Relaxed structures from a DFT study of randomly placed interstitial C atoms in Ta (Im-3m); 3.0 per 100 lattice sites

They can include metastable forms, forms that only their symmetry keeps from distorting, and reference structures, such as a clean host or a free molecule. Many lattices were held, and may come from another functional. Learned potentials proposed many of the starting structures, and made any amorphous part.

A periodic cell (6 C and 200 Ta atoms), relaxed in PBEsol with the lattice free:
206
Lattice="-3.2733 -6.5618 -13.2543 3.2692 -13.1084 6.6204 -14.7337 -1.6409 4.9714" pbc="T T T"
Ta -4.913 -8.196 -11.617
Ta -6.54 -9.847 -9.961
Ta -3.286 -9.838 -9.96
Ta -6.55 -6.585 -9.944
Ta -3.276 -6.583 -9.942
Ta -8.181 -11.488 -8.315
Ta -4.916 -11.498 -8.297
Ta -8.194 -8.23 -8.284
Ta -4.925 -8.25 -8.315
Ta -4.917 -4.975 -8.254
Ta -1.686 -14.812 -8.22
Ta -1.702 -11.436 -8.2
Ta -14.745 -8.206 -8.246
Ta -11.464 -8.24 -8.249
Ta -6.604 -6.658 -6.671
Ta -3.236 -6.663 -6.683
Ta -0.016 -19.648 -6.621
Ta -3.289 -16.408 -6.605
Ta -6.608 -16.315 -6.604
C -8.182 -14.754 -6.616
Ta -13.15 -13.166 -6.647
Ta -9.759 -13.186 -6.631
Ta -6.625 -13.192 -6.619
Ta -3.299 -13.134 -6.6
Ta -16.374 -9.861 -6.641
Ta -13.103 -9.884 -6.622
Ta -9.841 -9.884 -6.62
Ta -6.572 -9.906 -6.641
Ta -3.294 -9.871 -6.643
Ta -13.088 -6.602 -6.597
Ta -9.83 -6.594 -6.605
Ta -4.9 -18.042 -4.953
Ta -11.426 -14.708 -4.973
Ta -14.738 -11.487 -4.956
Ta -11.47 -11.482 -4.969
Ta -4.92 -11.495 -4.974
Ta -1.654 -11.509 -4.978
Ta -4.937 -8.29 -4.991
Ta -14.737 -8.236 -4.972
Ta -11.471 -8.233 -4.969
Ta -8.219 -8.246 -4.976
Ta -1.651 -8.224 -5.006
Ta -4.914 -5.334 -4.977
Ta -8.189 -4.96 -4.967
Ta -1.655 -4.935 -4.983
Ta -8.137 -17.99 -4.862
Ta -1.657 -18.047 -4.945
Ta -4.911 -14.766 -4.941
Ta -1.657 -14.789 -4.91
Ta -8.207 -11.502 -4.945
Ta -8.187 -14.759 -4.563
Ta -14.794 -14.699 -4.617
Ta -13.076 -16.449 -3.638
Ta -0.075 -9.879 -3.392
Ta -6.469 -3.282 -3.393
Ta -3.349 -3.255 -3.391
Ta -6.54 -19.691 -3.284
Ta -3.278 -16.41 -3.284
Ta -13.053 -13.093 -3.252
Ta -3.285 -13.139 -3.316
Ta -16.367 -9.871 -3.335
Ta -13.099 -9.863 -3.308
Ta -6.567 -9.855 -3.336
Ta -3.29 -9.873 -3.345
Ta -9.854 -9.849 -3.324
Ta -16.367 -6.599 -3.287
Ta -13.085 -6.574 -3.292
Ta -9.836 -6.562 -3.305
Ta -6.609 -6.624 -3.282
Ta -3.254 -6.61 -3.294
Ta -9.828 -19.694 -3.236
Ta -6.505 -16.455 -3.219
Ta -0.054 -16.462 -3.185
Ta -9.869 -16.448 -3.217
Ta -9.881 -13.083 -3.242
Ta -6.513 -13.093 -3.239
Ta -0.049 -13.086 -3.231
Ta -4.897 -14.785 -1.653
Ta -8.203 -11.462 -1.678
Ta -4.918 -11.474 -1.692
Ta -1.657 -11.457 -1.68
Ta -14.742 -8.202 -1.676
Ta -11.477 -8.192 -1.651
Ta -8.204 -8.194 -1.69
Ta -4.909 -8.203 -1.673
Ta -1.7 -8.177 -1.684
Ta -11.446 -4.876 -1.665
Ta -8.189 -4.886 -1.664
Ta -4.925 -4.903 -1.684
Ta -1.665 -4.873 -1.673
Ta -1.629 -1.604 -1.661
Ta -8.196 -18.078 -1.591
Ta -4.907 -18.074 -1.647
Ta -14.674 -18 -1.607
Ta -11.544 -17.994 -1.587
C -13.109 -16.432 -1.584
Ta -14.659 -14.875 -1.591
Ta -11.54 -14.856 -1.588
Ta -8.224 -14.784 -1.59
Ta -1.641 -14.741 -1.622
Ta -14.739 -11.5 -1.644
Ta -11.476 -11.507 -1.633
Ta -14.732 -4.923 -1.632
Ta -6.542 -13.137 -0.06
Ta -3.301 -13.066 -0.074
Ta -9.806 -9.826 -0.058
Ta -6.534 -9.803 -0.073
Ta -9.834 -6.524 -0.051
Ta -6.544 -6.514 -0.058
Ta -3.282 -3.237 -0.051
Ta -6.527 -16.442 0
Ta -13.112 -13.149 0.032
Ta -9.843 -13.135 -0.004
Ta 0.051 -13.009 -0.027
Ta -13.142 -9.844 -0.05
Ta -3.273 -9.806 -0.039
Ta -0.041 -9.815 0.018
Ta -13.106 -6.523 -0.033
Ta -3.275 -6.513 -0.02
Ta -0.049 -6.483 0
Ta -9.821 -3.259 0.015
Ta -6.534 -3.257 -0.032
Ta -0.014 -3.247 -0.025
Ta -13.118 -19.691 0.056
Ta -9.843 -16.426 0.076
Ta -3.194 -16.403 0.075
Ta -0.072 -16.396 0.096
Ta -13.1 -16.427 0.465
Ta -8.168 -11.478 1.506
Ta -4.854 -11.421 1.546
Ta -8.129 -8.113 1.542
Ta -8.214 -14.823 1.594
Ta -4.851 -14.793 1.597
Ta 1.646 -14.697 1.646
Ta -11.469 -8.255 1.606
Ta -4.895 -8.155 1.584
Ta -1.61 -8.17 1.643
Ta -14.815 -8.131 1.567
Ta -14.768 -4.885 1.636
Ta -11.458 -4.902 1.622
Ta -8.179 -4.884 1.619
Ta -4.907 -4.868 1.606
Ta -1.618 -4.88 1.628
Ta -4.907 -1.634 1.64
Ta -8.175 -18.054 1.679
C -1.64 -16.391 1.658
Ta -1.628 -14.339 1.658
Ta -11.466 -11.425 1.669
Ta -1.617 -11.394 1.65
Ta -8.131 -1.684 1.731
Ta -11.418 -18.106 1.763
Ta -11.418 -14.699 1.757
Ta -6.516 -13.128 2.909
C -11.461 -9.879 3.16
Ta -6.518 -9.873 3.192
Ta -13.509 -9.827 3.231
Ta -9.413 -9.824 3.234
Ta -13.158 -6.488 3.223
Ta -9.78 -6.502 3.228
Ta -6.556 -6.48 3.228
Ta -3.215 -6.5 3.225
Ta -9.816 -16.388 3.346
Ta -6.512 -16.392 3.293
Ta -13.102 -13.075 3.329
Ta -9.781 -13.097 3.287
Ta -3.308 -13.036 3.337
Ta -3.22 -9.831 3.254
Ta 0.006 -9.798 3.327
Ta 0.006 -6.545 3.332
Ta -13.104 -3.271 3.318
Ta -9.838 -3.288 3.335
Ta -6.533 -3.277 3.319
Ta -13.079 -16.382 3.41
Ta 0.05 -13.017 3.363
Ta -11.472 -8.228 4.544
Ta -4.894 -8.184 4.584
Ta -11.439 -11.36 4.841
Ta -8.12 -8.139 4.939
Ta -11.458 -4.936 4.935
Ta -11.41 -14.701 4.989
Ta -8.102 -14.678 4.964
Ta -4.968 -14.673 4.968
Ta -1.669 -14.701 4.954
C -6.517 -13.115 4.964
Ta -8.061 -11.567 4.993
Ta -4.964 -11.526 4.967
Ta 1.631 -11.456 4.98
Ta -1.645 -11.435 4.994
Ta -1.634 -8.186 4.972
Ta -8.191 -4.903 4.954
Ta -9.818 -16.381 6.623
Ta -9.813 -13.084 6.62
Ta -0.011 -13.096 6.622
Ta -13.073 -13.043 6.613
Ta -13.04 -9.719 6.597
Ta -9.876 -9.721 6.582
C -11.454 -8.156 6.591
Ta -13.039 -6.595 6.602
Ta -3.269 -13.079 6.652
Ta -6.465 -9.761 6.651
Ta -6.522 -13.109 7.02
Ta -11.512 -11.49 8.213
Ta -11.46 -14.725 8.267
Ta -8.184 -11.48 8.283
Ta -8.236 -14.778 8.35
Ta -9.845 -13.111 9.944

A periodic cell (6 C and 200 Ta atoms), relaxed in PBEsol with the lattice free:
206
Lattice="-0.0039 -6.5531 -13.1554 -13.1795 -6.5463 3.2815 -6.6091 13.1201 -6.5863" pbc="T T T"
Ta -8.281 4.914 -18.108
Ta -6.611 3.182 -16.533
Ta -13.197 3.284 -16.469
Ta -6.633 6.545 -16.453
Ta -13.188 -0.008 -16.432
Ta -9.967 3.328 -16.412
Ta -18.129 -1.64 -14.805
Ta -14.808 -1.613 -14.797
Ta -4.991 -1.627 -14.815
Ta -18.143 1.61 -14.824
Ta -14.829 1.611 -14.818
Ta -11.554 1.645 -14.8
Ta -4.949 1.645 -14.82
Ta -8.266 1.662 -14.796
Ta -11.55 4.929 -14.82
Ta -8.256 4.925 -14.808
Ta -4.968 4.918 -14.815
Ta -11.531 -1.612 -14.738
Ta -8.247 -1.603 -14.429
Ta -3.393 -3.346 -13.219
Ta -16.506 -0.015 -13.185
Ta -13.182 0.005 -13.154
Ta -3.381 0.038 -13.196
Ta -13.186 3.259 -13.179
Ta -9.897 3.298 -13.176
Ta -6.598 3.303 -13.192
Ta -9.924 6.577 -13.176
Ta -6.587 6.555 -13.18
Ta -6.623 9.809 -13.188
Ta -16.424 -6.588 -13.111
Ta -9.854 -6.591 -13.084
Ta -6.575 -3.308 -13.099
Ta -16.417 -3.233 -13.103
Ta -9.925 0.072 -13.084
Ta -6.573 0.083 -13.121
Ta -16.436 3.193 -13.138
Ta -13.196 -6.601 -13.036
Ta -9.882 -3.253 -12.995
Ta -13.201 -3.217 -13.048
Ta -11.621 4.904 -11.598
Ta -4.874 4.883 -11.564
Ta -14.865 -8.225 -11.512
Ta -11.523 -8.238 -11.497
Ta -8.234 -8.205 -11.535
Ta -4.96 -8.181 -11.529
Ta -1.682 -4.952 -11.53
Ta -14.823 -4.917 -11.455
Ta -8.231 -4.924 -11.452
Ta -4.965 -4.94 -11.505
Ta -2.077 -1.686 -11.518
Ta -14.836 -1.631 -11.491
Ta -5.016 -1.628 -11.491
Ta -18.16 1.613 -11.539
Ta -14.85 1.608 -11.537
Ta -11.547 1.665 -11.523
Ta -8.229 1.703 -11.526
Ta -4.966 1.67 -11.508
Ta -14.843 4.89 -11.53
Ta -8.244 5.028 -11.466
Ta -8.242 8.158 -11.468
Ta -11.538 -4.919 -11.399
Ta -11.544 -1.629 -11.444
Ta -8.228 -1.616 -11.429
Ta -9.833 -9.914 -9.928
Ta -6.566 -6.558 -9.885
Ta -3.288 -6.563 -9.873
Ta -9.816 -6.542 -9.883
Ta -16.477 -3.281 -9.871
Ta -16.486 -0.002 -9.894
Ta -13.193 0 -9.898
Ta -9.879 0.026 -9.878
Ta -16.51 3.258 -9.89
Ta -13.233 3.291 -9.917
Ta -9.911 3.326 -9.945
Ta -6.558 3.315 -9.896
Ta -13.287 6.59 -9.903
Ta -10.306 6.607 -9.927
C -8.247 6.61 -9.91
Ta -6.19 6.587 -9.87
Ta -13.197 -9.803 -9.811
Ta -13.197 -6.661 -9.773
Ta -13.189 -3.305 -9.797
Ta -9.889 -3.278 -9.779
Ta -6.597 -3.28 -9.822
Ta -3.37 -3.338 -9.804
Ta -6.6 0.044 -9.836
Ta -3.364 0.028 -9.814
Ta -6.585 9.851 -9.835
Ta -8.233 5.024 -8.38
Ta -18.085 1.694 -8.28
Ta -14.851 1.661 -8.28
Ta -11.546 1.681 -8.331
Ta -8.213 1.695 -8.282
Ta -11.654 4.93 -8.272
Ta -8.279 8.162 -8.328
C -13.207 -8.259 -8.243
Ta -11.153 -8.256 -8.237
Ta -8.177 -8.216 -8.244
Ta -11.512 -4.964 -8.199
Ta -14.864 -4.939 -8.201
Ta -8.209 -4.906 -8.209
Ta -4.947 -4.912 -8.21
Ta -1.658 -4.944 -8.204
Ta -14.818 -1.654 -8.244
Ta -1.695 -1.683 -8.209
Ta -11.546 -1.63 -8.222
Ta -8.237 -1.626 -8.213
Ta -4.967 -1.624 -8.189
Ta -4.926 1.661 -8.224
Ta -18.167 4.898 -8.219
Ta -14.895 4.935 -8.229
Ta -4.825 4.888 -8.204
Ta -11.68 8.287 -8.241
Ta -9.883 3.337 -6.756
Ta -13.217 -9.811 -6.669
Ta -13.245 -6.708 -6.685
Ta -13.258 0.049 -6.7
Ta -9.806 0.057 -6.698
Ta -6.527 3.282 -6.654
Ta -13.253 3.363 -6.667
Ta -10.052 6.598 -6.72
Ta -9.985 9.905 -6.65
Ta -9.778 -6.587 -6.581
Ta -6.596 -6.539 -6.593
Ta -16.421 -3.278 -6.58
Ta -3.301 -3.262 -6.577
Ta -6.629 -3.235 -6.569
Ta -16.404 0.018 -6.584
Ta -6.588 0.03 -6.572
Ta -3.302 0.002 -6.562
Ta -16.48 3.309 -6.581
Ta -3.241 3.278 -6.566
Ta -16.527 6.576 -6.582
Ta -13.26 6.588 -6.597
Ta -6.52 6.698 -6.581
Ta -6.621 13.091 -6.596
Ta -13.11 -3.311 -6.503
Ta -9.972 -3.27 -6.496
Ta -6.607 9.778 -6.507
Ta -8.255 4.975 -5.381
Ta -11.518 1.732 -5.335
Ta -5.031 -4.835 -4.998
Ta -11.534 -1.235 -4.97
Ta -14.782 1.695 -4.957
Ta -8.223 1.708 -5.005
Ta -11.564 4.949 -4.996
Ta -4.908 4.931 -4.965
Ta -14.85 8.195 -4.954
Ta -8.664 8.202 -4.977
C -6.609 8.187 -4.951
Ta -11.528 -8.282 -4.948
Ta -11.546 -5.324 -4.925
Ta -14.819 -4.942 -4.926
Ta -8.277 -4.904 -4.933
C -11.545 -3.278 -4.933
Ta -1.655 -1.669 -4.93
Ta -14.773 -1.615 -4.934
Ta -8.268 -1.57 -4.934
Ta -4.969 -1.606 -4.92
Ta -1.654 1.637 -4.929
Ta -18.011 1.714 -4.886
Ta -4.948 1.664 -4.936
Ta -18.143 4.937 -4.929
Ta -14.848 4.957 -4.94
Ta -11.624 8.214 -4.95
Ta -4.549 8.195 -4.93
Ta -13.108 -3.261 -3.361
Ta -9.985 -3.236 -3.362
Ta -6.709 6.565 -3.417
Ta -13.241 -6.641 -3.257
Ta -3.33 -3.255 -3.31
Ta -6.675 -3.228 -3.31
Ta -16.329 -0.018 -3.314
Ta -3.303 0.01 -3.304
Ta -6.631 0.056 -3.3
C -11.487 1.746 -3.283
Ta -16.379 3.347 -3.312
Ta -13.071 3.273 -3.297
Ta -9.876 3.33 -3.298
Ta -3.32 3.277 -3.307
Ta -6.694 3.405 -3.325
C -8.274 4.935 -3.326
Ta -9.876 6.449 -3.262
Ta -16.506 6.555 -3.299
Ta -9.861 -6.63 -3.248
Ta -13.096 0.167 -3.237
Ta -9.919 0.194 -3.246
Ta -11.556 -4.934 -1.66
Ta -8.295 -4.89 -1.656
Ta -8.254 -1.6 -1.662
Ta -4.982 -1.602 -1.681
Ta -4.971 1.641 -1.674
Ta -1.668 1.616 -1.668
Ta -14.793 -1.637 -1.616
Ta -11.539 -1.598 -1.625
Ta -1.658 -1.648 -1.649
Ta -14.747 1.661 -1.587
Ta -8.24 1.684 -1.595
Ta -11.524 1.675 -1.233
Ta -13.2 -6.561 0.003
Ta -13.182 -3.298 -0.013
Ta -9.909 -3.275 -0.042
Ta -6.64 -3.245 -0.03
Ta -6.604 0.006 -0.008
Ta -3.303 -0.012 -0.016
Ta -11.554 -4.939 1.622

A periodic cell (6 C and 200 Ta atoms), relaxed in PBEsol with the lattice free:
206
Lattice="-0.0001 -6.5999 13.0621 -0.0015 -13.2096 -6.5358 16.4848 0.0016 0.0005" pbc="T T T"
Ta 3.297 -13.202 -6.527
Ta 16.456 -13.202 -6.532
Ta 1.67 -11.59 -4.901
Ta 4.959 -11.584 -4.898
Ta 14.829 -11.572 -4.907
Ta 8.286 -11.575 -4.815
Ta 11.444 -11.505 -4.83
Ta 13.135 -13.294 -3.36
Ta 9.888 -13.628 -3.282
Ta 0.035 -13.292 -3.316
Ta 3.294 -13.233 -3.271
Ta 6.588 -13.243 -3.271
C 9.886 -11.586 -3.276
Ta 6.561 -9.92 -3.256
Ta 13.276 -9.756 -3.267
Ta 3.335 -6.602 -3.261
Ta 3.292 -9.953 -3.247
Ta 16.478 -9.964 -3.159
Ta 9.795 -9.548 -3.202
Ta 14.8 -11.961 -1.666
Ta 8.31 -11.59 -1.702
Ta 11.476 -11.587 -1.725
C 14.84 -9.912 -1.665
C 13.201 -4.969 -1.674
Ta 11.578 -14.957 -1.611
Ta 1.656 -14.921 -1.632
Ta 4.939 -14.874 -1.634
Ta 8.191 -14.936 -1.59
Ta 14.831 -14.926 -1.648
Ta 1.64 -11.607 -1.63
Ta 4.942 -11.579 -1.636
Ta 1.707 -8.27 -1.584
Ta 4.917 -8.299 -1.617
Ta 8.121 -8.222 -1.58
Ta 11.534 -8.169 -1.61
Ta 14.917 -7.866 -1.646
Ta 11.145 -4.966 -1.646
Ta 1.758 -4.904 -1.59
Ta 4.923 -4.937 -1.636
Ta 8.126 -4.942 -1.639
Ta 15.254 -4.901 -1.64
Ta 13.252 -9.903 -0.121
Ta 16.406 -9.933 -0.075
Ta 13.128 -6.499 -0.064
Ta 13.239 -3.416 -0.053
Ta 6.592 -16.516 0.025
Ta 0.035 -13.289 0.03
Ta 13.137 -13.282 0.02
Ta 3.282 -13.221 -0.018
Ta 6.582 -13.219 -0.015
Ta 9.899 -13.236 -0.016
Ta 3.273 -9.937 0.001
Ta 6.584 -9.946 -0.003
Ta 9.914 -9.912 -0.018
Ta 9.802 -6.656 0.043
Ta 3.352 -6.623 0.033
Ta 6.573 -6.621 0.007
Ta 3.326 -3.271 0.008
Ta 6.557 -3.29 -0.008
Ta 0.076 -3.22 0.049
Ta 0.106 -6.592 0.089
Ta 9.764 -3.328 0.072
Ta 1.647 -14.881 1.628
Ta 4.933 -14.852 1.62
Ta 14.841 -14.865 1.644
Ta 8.238 -14.848 1.618
Ta 11.541 -14.846 1.636
Ta 4.934 -11.569 1.607
Ta 8.247 -11.576 1.59
Ta 11.552 -11.562 1.592
Ta 14.823 -11.584 1.611
Ta 1.641 -11.55 1.619
Ta 5.019 -8.322 1.598
Ta 8.265 -8.296 1.634
Ta 11.519 -8.284 1.616
Ta 14.769 -8.295 1.57
Ta 11.495 -4.996 1.633
Ta 5.009 -4.915 1.62
Ta 14.808 -4.911 1.6
Ta 1.661 -1.667 1.64
Ta 4.943 -1.651 1.635
Ta 8.176 -1.699 1.598
Ta 11.574 -1.738 1.577
Ta 14.84 -1.664 1.624
Ta 1.658 -8.196 1.72
Ta 1.69 -5.028 1.736
Ta 8.222 -4.982 1.658
Ta 9.843 -16.435 3.239
Ta 3.284 -13.202 3.234
Ta 6.579 -13.206 3.233
Ta 9.892 -13.183 3.236
Ta 6.625 -9.933 3.246
Ta 9.912 -9.933 3.241
Ta 13.166 -9.932 3.228
Ta 16.452 -9.9 3.23
Ta 13.176 -3.345 3.243
Ta -0.002 -16.51 3.266
Ta 3.29 -16.5 3.253
Ta 6.587 -16.495 3.267
Ta 13.242 -16.425 3.26
Ta 0.007 -13.197 3.256
Ta 13.203 -13.182 3.272
Ta 3.314 -9.901 3.252
C 1.657 -6.614 3.277
Ta 3.708 -6.622 3.29
Ta 6.668 -6.622 3.294
Ta 9.902 -6.628 3.283
Ta 13.122 -6.634 3.25
Ta 16.086 -6.616 3.273
Ta 9.887 -3.369 3.283
Ta 3.326 -3.323 3.291
Ta 6.598 -3.319 3.287
Ta 16.472 -3.335 3.274
Ta 1.642 -8.187 4.83
Ta 1.652 -5.045 4.844
Ta 1.646 -18.166 4.898
Ta 4.947 -18.149 4.904
Ta 8.237 -18.127 4.922
Ta 14.824 -18.129 4.911
Ta 11.549 -17.74 4.927
Ta 1.679 -14.861 4.867
Ta 4.923 -14.848 4.865
Ta 8.188 -14.822 4.865
Ta 11.528 -14.781 4.909
Ta 14.894 -14.827 4.915
Ta 1.656 -11.511 4.854
Ta 4.933 -11.55 4.863
Ta 8.229 -11.541 4.854
Ta 11.552 -11.547 4.874
Ta 14.848 -11.533 4.877
Ta 8.275 -8.261 4.912
Ta 11.538 -8.276 4.91
Ta 14.748 -8.308 4.945
Ta 8.268 -4.982 4.944
Ta 11.529 -4.996 4.931
Ta 5.027 -8.304 4.952
Ta 5.02 -4.915 4.961
Ta 14.761 -4.923 4.952
Ta 6.604 -19.795 6.525
Ta 0.078 -16.569 6.498
Ta 3.316 -16.528 6.525
Ta 6.553 -16.506 6.525
Ta 9.763 -16.461 6.543
Ta 3.318 -13.187 6.494
Ta 6.533 -13.181 6.484
Ta 0.106 -13.139 6.458
Ta 9.791 -13.109 6.453
Ta 0.005 -9.883 6.514
Ta 3.302 -9.885 6.511
Ta 6.589 -9.889 6.516
Ta 9.894 -9.883 6.51
Ta 13.192 -9.918 6.55
Ta 3.319 -6.598 6.54
Ta 16.449 -6.601 6.536
Ta 3.299 -3.307 6.539
Ta 13.228 -13.23 6.605
Ta 6.625 -6.592 6.571
Ta 9.903 -6.616 6.589
Ta 13.164 -6.604 6.592
Ta 0 -3.327 6.55
Ta 9.894 -3.334 6.552
Ta 13.18 -3.329 6.56
Ta 13.25 -16.355 6.667
Ta 1.75 -14.872 8.147
Ta 8.106 -14.788 8.117
Ta 11.2 -14.741 8.104
Ta 1.724 -11.502 8.112
Ta 4.922 -11.523 8.139
Ta 8.15 -11.508 8.119
Ta 11.49 -11.528 8.13
Ta 14.926 -11.523 8.142
Ta 1.655 -8.215 8.133
Ta 4.918 -14.87 8.164
C 13.245 -14.776 8.226
Ta 15.284 -14.818 8.172
Ta 11.539 -8.265 8.181
Ta 4.94 -8.216 8.166
Ta 8.228 -8.219 8.173
Ta 14.84 -8.235 8.155
Ta 14.836 -4.952 8.192
Ta 1.642 -4.946 8.158
Ta 4.943 -4.942 8.19
Ta 8.247 -4.944 8.191
Ta 11.54 -4.932 8.204
Ta 13.175 -13.128 9.747
Ta 9.758 -9.899 9.708
Ta 0.102 -9.813 9.735
Ta 6.495 -13.185 9.787
Ta 9.712 -13.156 9.763
Ta 0.242 -13.133 9.773
Ta 13.246 -10.013 9.811
Ta 6.541 -9.856 9.779
Ta 3.315 -9.85 9.781
Ta 3.29 -6.568 9.801
Ta 6.613 -6.565 9.82
Ta 16.458 -6.584 9.798
Ta 9.963 -6.579 9.884
Ta 13.115 -6.599 9.887
Ta 11.506 -8.62 11.423
Ta 14.854 -8.25 11.424
Ta 1.67 -8.198 11.432
Ta 4.94 -8.201 11.426
Ta 8.21 -8.237 11.428
C 11.534 -6.577 11.446
Ta 9.963 -6.601 13.004
Ta 13.118 -6.586 13
